Relaxed surfaces of MgCr2Se4 (C2/m)

Miller indices refer to the conventional cell with roughly a = 13.8 Å, b = 3.7 Å, c = 6.4 Å, beta = 118.0°. A slab's termination, or an adsorbate's site, needn't be the most stable one. Unless it was free, the lattice is the bulk crystal's, which may come from another functional.

A (001) slab (6 Cr, 3 Mg and 12 Se atoms, net moment 18 μB), relaxed in r2SCAN:
21
Lattice="3.6942 0 0 1.8471 6.9838 0 0 0 29.0811" pbc="T T F"
Se 3.694 5.925 7.156
Cr 1.847 4.242 7.668
Se 3.694 2.547 7.75
Mg 3.694 0.066 8.779
Se 1.847 4.573 10.091
Cr 3.694 2.892 10.304
Se 1.847 1.072 10.572
Se 3.694 2.969 12.848
Cr 1.847 1.155 13.139
Se 1.847 6.474 13.431
Mg 1.847 4.018 14.541
Se 1.847 1.563 15.65
Cr 1.847 6.881 15.942
Se 3.694 5.067 16.233
Se 1.847 6.964 18.509
Cr 3.694 5.144 18.778
Se 1.847 3.463 18.99
Mg 1.847 0.986 20.302
Se 3.694 5.49 21.331
Cr 1.847 3.795 21.413
Se 3.694 2.111 21.925
